Relaxed structures: NiCo2Ge2

In NiCo2Ge2, one Co atom in 12 (10-fold site) was replaced by Ga or Au. All runs used one cell of 30 atoms, in which the atoms and the lattice relaxed.

Ga substituting for Co (10-fold site) in NiCo2Ge2 (Pmma), 1 in 12, relaxed in PBEsol:
30
Lattice="-4.8978 -3.8036 0.0496 0.0699 -0.0048 -6.6485 4.9008 -7.611 -0.0579" pbc="T T T"
Co 0.156 -11.336 -6.588
Co -2.393 -7.55 -6.586
Ge 3.697 -5.711 -5.854
Ge -1.046 -5.809 -5.654
Ge -0.985 -1.799 -5.718
Ge 1.312 -7.662 -4.618
Ge 1.278 -3.806 -4.61
Co -1.264 -3.756 -4.534
Co -1.099 -7.7 -4.364
Co 3.707 -7.569 -4.443
Ge -3.687 -3.753 -4.373
Ni -2.409 -5.731 -3.362
Ni 0.046 -5.659 -3.447
Ni 2.486 -5.71 -3.355
Ni 2.482 -9.493 -3.298
Ni 0.035 -1.905 -3.326
Ni 0.028 -9.565 -3.212
Co 1.173 -7.524 -2.296
Co 1.265 -3.852 -2.267
Ge -1.14 -3.86 -2.229
Ge 3.694 -7.615 -2.099
Co -3.563 -3.857 -2.068
Ge -1.239 -7.562 -2.041
Ge 1.12 -9.415 -1.006
Ge 1.275 -5.709 -0.855
Ge 1.056 -2.01 -0.934
Co 2.467 -7.674 -0.073
Co -0.082 -3.888 -0.072
Co 0.002 -7.61 -0.006
Ga -2.448 -3.804 0.023

Au substituting for Co (10-fold site) in NiCo2Ge2 (Pmma), 1 in 12, spin-polarized, relaxed in PBEsol:
30
Lattice="-4.9447 -3.7863 -0.0172 -0.0202 -0.0037 -6.6646 4.956 -7.5874 0.0109" pbc="T T T"
Co -2.473 -7.495 -6.668
Co 0.036 -3.842 -6.657
Ge 3.623 -5.687 -5.828
Ge -1.087 -5.751 -5.673
Ge -1.09 -1.832 -5.695
Ge 1.227 -7.649 -4.601
Ge 1.255 -3.775 -4.584
Ge -3.822 -3.741 -4.5
Co -1.228 -7.649 -4.415
Co 3.668 -7.536 -4.412
Co -1.24 -3.771 -4.448
Ni -2.47 -5.689 -3.363
Ni 0.016 -5.689 -3.39
Ni -0.021 -9.48 -3.283
Ni 2.465 -9.479 -3.31
Ni 2.47 -5.691 -3.328
Ni -0.008 -1.897 -3.333
Co 1.223 -7.52 -2.258
Co -3.721 -3.811 -2.236
Ge -1.139 -3.84 -2.184
Co 1.271 -3.847 -2.244
Ge 3.684 -7.607 -2.072
Ge -1.232 -7.52 -2.072
Ge 1.082 -9.417 -1
Ge 1.073 -1.963 -0.972
Ge 1.317 -5.695 -0.827
Co 2.467 -7.674 -0.005
Co 0.008 -7.583 -0.004
Co 4.903 -7.54 0.001
Au -2.47 -3.789 -0.01
